Relaxed crystal structures

KWO3 (Cmcm), relaxed in r2SCAN:
{"group": "Cmcm", "cell": {"a": 3.826, "b": 17.736, "c": 4.007}, "sites": [["K", "4c", 0, 0.3214, 0.25], ["W", "4c", 0, 0.0637, 0.25], ["O", "4c", 0, 0.1669, 0.25], ["O", "4c", 0, 0.5569, 0.25], ["O", "4c", 0, 0.939, 0.25]]}

KMoO3 (Cmcm), relaxed in r2SCAN:
{"group": "Cmcm", "cell": {"a": 3.823, "b": 17.67, "c": 4.006}, "sites": [["K", "4c", 0, 0.3233, 0.25], ["Mo", "4c", 0, 0.0647, 0.25], ["O", "4c", 0, 0.1675, 0.25], ["O", "4c", 0, 0.558, 0.25], ["O", "4c", 0, 0.9396, 0.25]]}

KMoO3 (Cmcm), relaxed in r2SCAN:
{"group": "Cmcm", "cell": {"a": 3.894, "b": 64.728, "c": 3.94}, "sites": [["K", "4c", 0, 0.4531, 0.25], ["K", "4c", 0, 0.3924, 0.25], ["K", "4c", 0, 0.3318, 0.25], ["K", "4c", 0, 0.2699, 0.25], ["Mo", "4c", 0, 0.017, 0.25], ["Mo", "4c", 0, 0.0775, 0.25], ["Mo", "4c", 0, 0.1379, 0.25], ["Mo", "4c", 0, 0.1991, 0.25], ["O", "4c", 0, 0.0467, 0.25], ["O", "4c", 0, 0.1072, 0.25], ["O", "4c", 0, 0.168, 0.25], ["O", "4c", 0, 0.2272, 0.25], ["O", "4c", 0, 0.5166, 0.25], ["O", "4c", 0, 0.5772, 0.25], ["O", "4c", 0, 0.6377, 0.25], ["O", "4c", 0, 0.6982, 0.25], ["O", "4c", 0, 0.9837, 0.25], ["O", "4c", 0, 0.9229, 0.25], ["O", "4c", 0, 0.8623, 0.25], ["O", "4c", 0, 0.8018, 0.25]]}

NaMoO3 (Cmcm), relaxed in SCAN:
{"group": "Cmcm", "cell": {"a": 3.795, "b": 15.978, "c": 3.97}, "sites": [["Na", "4c", 0, 0.3258, 0.25], ["Mo", "4c", 0, 0.0724, 0.25], ["O", "4c", 0, 0.1845, 0.25], ["O", "4c", 0, 0.5632, 0.25], ["O", "4c", 0, 0.9318, 0.25]]}

NaWO3 (Cmcm), relaxed in r2SCAN:
{"group": "Cmcm", "cell": {"a": 3.858, "b": 62.528, "c": 3.904}, "sites": [["Na", "4c", 0, 0.4527, 0.25], ["Na", "4c", 0, 0.3904, 0.25], ["Na", "4c", 0, 0.3283, 0.25], ["Na", "4c", 0, 0.2684, 0.25], ["W", "4c", 0, 0.0165, 0.25], ["W", "4c", 0, 0.0786, 0.25], ["W", "4c", 0, 0.1404, 0.25], ["W", "4c", 0, 0.2031, 0.25], ["O", "4c", 0, 0.0476, 0.25], ["O", "4c", 0, 0.1092, 0.25], ["O", "4c", 0, 0.1714, 0.25], ["O", "4c", 0, 0.2322, 0.25], ["O", "4c", 0, 0.5167, 0.25], ["O", "4c", 0, 0.5786, 0.25], ["O", "4c", 0, 0.6402, 0.25], ["O", "4c", 0, 0.7017, 0.25], ["O", "4c", 0, 0.982, 0.25], ["O", "4c", 0, 0.9215, 0.25], ["O", "4c", 0, 0.8597, 0.25], ["O", "4c", 0, 0.7982, 0.25]]}

NaWO3 (P-1), relaxed in r2SCAN:
{"group": "P-1", "cell": {"a": 5.48, "b": 5.482, "c": 31.167, "alpha": 93.22, "beta": 91.74, "gamma": 91.25}, "sites": [["Na", "2i", 0.0032, 0.2237, 0.4637], ["Na", "2i", 0.0292, 0.7935, 0.6567], ["Na", "2i", 0.0489, 0.8443, 0.7808], ["Na", "2i", 0.0802, 0.8721, 0.9059], ["Na", "2i", 0.423, 0.6255, 0.0947], ["Na", "2i", 0.4533, 0.6557, 0.2192], ["Na", "2i", 0.4719, 0.7024, 0.3434], ["Na", "2i", 0.4845, 0.7476, 0.4636], ["W", "2i", 0.0146, 0.2796, 0.5938], ["W", "2i", 0.039, 0.3204, 0.7188], ["W", "2i", 0.061, 0.3592, 0.8426], ["W", "2i", 0.0938, 0.3917, 0.9675], ["W", "2i", 0.4083, 0.1095, 0.0326], ["W", "2i", 0.4378, 0.1405, 0.1574], ["W", "2i", 0.462, 0.1794, 0.2812], ["W", "2i", 0.4822, 0.2203, 0.4063], ["O", "2i", 0.0203, 0.3158, 0.781], ["O", "2i", 0.0408, 0.7631, 0.464], ["O", "2i", 0.0664, 0.3265, 0.6569], ["O", "2i", 0.095, 0.4039, 0.904], ["O", "2i", 0.1334, 0.3348, 0.0334], ["O", "2i", 0.1692, 0.9067, 0.1513], ["O", "2i", 0.173, 0.8465, 0.0392], ["O", "2i", 0.2012, 0.9433, 0.2882], ["O", "2i", 0.207, 0.4084, 0.157], ["O", "2i", 0.2197, 0.9785, 0.3949], ["O", "2i", 0.2232, 0.4417, 0.2825], ["O", "2i", 0.2455, 0.481, 0.4011], ["O", "2i", 0.253, 0.54, 0.5877], ["O", "2i", 0.2783, 0.5843, 0.7262], ["O", "2i", 0.2783, 0.042, 0.5935], ["O", "2i", 0.2927, 0.6249, 0.8359], ["O", "2i", 0.3007, 0.0825, 0.7204], ["O", "2i", 0.3175, 0.1164, 0.9669], ["O", "2i", 0.3291, 0.1275, 0.8414], ["O", "2i", 0.3673, 0.6177, 0.9692], ["O", "2i", 0.4179, 0.1392, 0.219], ["O", "2i", 0.4459, 0.2184, 0.4641], ["O", "2i", 0.4562, 0.1382, 0.096], ["O", "2i", 0.4868, 0.7778, 0.6569]]}

NaWO3 (C2/m), relaxed in r2SCAN:
{"group": "C2/m", "cell": {"a": 62.475, "b": 3.858, "c": 3.921, "beta": 91.12}, "sites": [["Na", "4i", 0.5464, 0, 0.7097], ["Na", "4i", 0.6093, 0, 0.7068], ["Na", "4i", 0.6715, 0, 0.7252], ["Na", "4i", 0.7315, 0, 0.7445], ["W", "4i", 0.0161, 0, 0.2011], ["W", "4i", 0.0784, 0, 0.1985], ["W", "4i", 0.1404, 0, 0.2155], ["W", "4i", 0.2031, 0, 0.2355], ["O", "4i", 0.0478, 0, 0.1834], ["O", "4i", 0.1093, 0, 0.2066], ["O", "4i", 0.1714, 0, 0.2257], ["O", "4i", 0.2322, 0, 0.2444], ["O", "4i", 0.5173, 0, 0.2143], ["O", "4i", 0.5787, 0, 0.1979], ["O", "4i", 0.6403, 0, 0.2154], ["O", "4i", 0.7017, 0, 0.2351], ["O", "4i", 0.0168, 0, 0.7014], ["O", "4i", 0.0787, 0, 0.6975], ["O", "4i", 0.1403, 0, 0.7156], ["O", "4i", 0.2018, 0, 0.7351]]}

SnMoO3 (R-3), relaxed in r2SCAN:
{"group": "R-3", "cell": {"a": 4.907, "c": 22.533}, "sites": [["Sn", "6c", 0, 0, 0.1097], ["Mo", "6c", 0, 0, 0.3332], ["O", "18f", 0.3354, -0.0005, 0.053]]}
